Relaxed structures: AgF

In AgF, every F atom was replaced by H or Cl. Each began in the structure of AgF, and the atoms and the lattice relaxed within its symmetry.

AgF (P63/mmc), relaxed in PBEsol+D3(BJ) (GPAW) (doubtful: it relaxed to a cell whose proportions differ from the given one's by over 8%):
{"group": "P6_3/mmc", "cell": {"a": 2.97, "c": 6.85}, "sites": [["Ag", "2c", "1/3", "2/3", 0.25], ["F", "2a", 0, 0, 0]]}

AgF (P63/mmc), relaxed in vdW-DF3-opt1 (Quantum ESPRESSO):
{"group": "P6_3/mmc", "cell": {"a": 3.065, "c": 6.764}, "sites": [["Ag", "2c", "1/3", "2/3", 0.25], ["F", "2a", 0, 0, 0]]}

AgF (P63/mmc), relaxed in HISS (our DFT code) (doubtful: it relaxed to a cell whose proportions differ from the given one's by over 8%):
{"group": "P6_3/mmc", "cell": {"a": 3.34, "c": 6.201}, "sites": [["Ag", "2c", "1/3", "2/3", 0.25], ["F", "2a", 0, 0, 0]]}

AgF (P63/mmc), relaxed in WC (SIESTA):
{"group": "P6_3/mmc", "cell": {"a": 3.084, "c": 6.615}, "sites": [["Ag", "2c", "1/3", "2/3", 0.25], ["F", "2a", 0, 0, 0]]}

AgH (P63/mmc), unstable to distortion according to a learned potential, relaxed in r2SCAN (our DFT code):
{"group": "P6_3/mmc", "cell": {"a": 3.039, "c": 5.197}, "sites": [["Ag", "2c", "1/3", "2/3", 0.25], ["H", "2a", 0, 0, 0]]}

AgH (P63/mmc), unstable to distortion according to a learned potential, relaxed in PBEsol (our DFT code):
{"group": "P6_3/mmc", "cell": {"a": 3.04, "c": 4.951}, "sites": [["Ag", "2c", "1/3", "2/3", 0.25], ["H", "2a", 0, 0, 0]]}

AgH (P63/mmc), unstable to distortion according to a learned potential, relaxed in vdW-DF3-opt1 (Quantum ESPRESSO):
{"group": "P6_3/mmc", "cell": {"a": 3.052, "c": 5.015}, "sites": [["Ag", "2c", "1/3", "2/3", 0.25], ["H", "2a", 0, 0, 0]]}

AgH (P63/mmc), unstable to distortion according to a learned potential, relaxed in HISS (our DFT code):
{"group": "P6_3/mmc", "cell": {"a": 3.045, "c": 5.275}, "sites": [["Ag", "2c", "1/3", "2/3", 0.25], ["H", "2a", 0, 0, 0]]}

AgH (P63/mmc), unstable to distortion according to a learned potential, relaxed in HSE06 (our DFT code):
{"group": "P6_3/mmc", "cell": {"a": 3.048, "c": 5.248}, "sites": [["Ag", "2c", "1/3", "2/3", 0.25], ["H", "2a", 0, 0, 0]]}

AgH (P63/mmc), unstable to distortion according to a learned potential, relaxed in WC (SIESTA):
{"group": "P6_3/mmc", "cell": {"a": 3.033, "c": 4.951}, "sites": [["Ag", "2c", "1/3", "2/3", 0.25], ["H", "2a", 0, 0, 0]]}

AgCl (P63/mmc), unstable to distortion according to a learned potential, relaxed in r2SCAN (our DFT code):
{"group": "P6_3/mmc", "cell": {"a": 3.705, "c": 7.106}, "sites": [["Ag", "2c", "1/3", "2/3", 0.25], ["Cl", "2a", 0, 0, 0]]}

AgCl (P63/mmc), unstable to distortion according to a learned potential, relaxed in PBEsol (our DFT code):
{"group": "P6_3/mmc", "cell": {"a": 3.618, "c": 7.035}, "sites": [["Ag", "2c", "1/3", "2/3", 0.25], ["Cl", "2a", 0, 0, 0]]}

AgCl (P63/mmc), unstable to distortion according to a learned potential, relaxed in PBEsol+D3(BJ) (GPAW):
{"group": "P6_3/mmc", "cell": {"a": 3.532, "c": 7.049}, "sites": [["Ag", "2c", "1/3", "2/3", 0.25], ["Cl", "2a", 0, 0, 0]]}

AgCl (P63/mmc), unstable to distortion according to a learned potential, relaxed in vdW-DF3-opt1 (Quantum ESPRESSO):
{"group": "P6_3/mmc", "cell": {"a": 3.631, "c": 7.092}, "sites": [["Ag", "2c", "1/3", "2/3", 0.25], ["Cl", "2a", 0, 0, 0]]}

AgCl (P63/mmc), unstable to distortion according to a learned potential, relaxed in HISS (our DFT code):
{"group": "P6_3/mmc", "cell": {"a": 3.774, "c": 7.045}, "sites": [["Ag", "2c", "1/3", "2/3", 0.25], ["Cl", "2a", 0, 0, 0]]}

AgCl (P63/mmc), unstable to distortion according to a learned potential, relaxed in HSE06 (our DFT code):
{"group": "P6_3/mmc", "cell": {"a": 3.78, "c": 7.077}, "sites": [["Ag", "2c", "1/3", "2/3", 0.25], ["Cl", "2a", 0, 0, 0]]}

AgCl (P63/mmc), unstable to distortion according to a learned potential, relaxed in WC (SIESTA):
{"group": "P6_3/mmc", "cell": {"a": 3.556, "c": 7.183}, "sites": [["Ag", "2c", "1/3", "2/3", 0.25], ["Cl", "2a", 0, 0, 0]]}
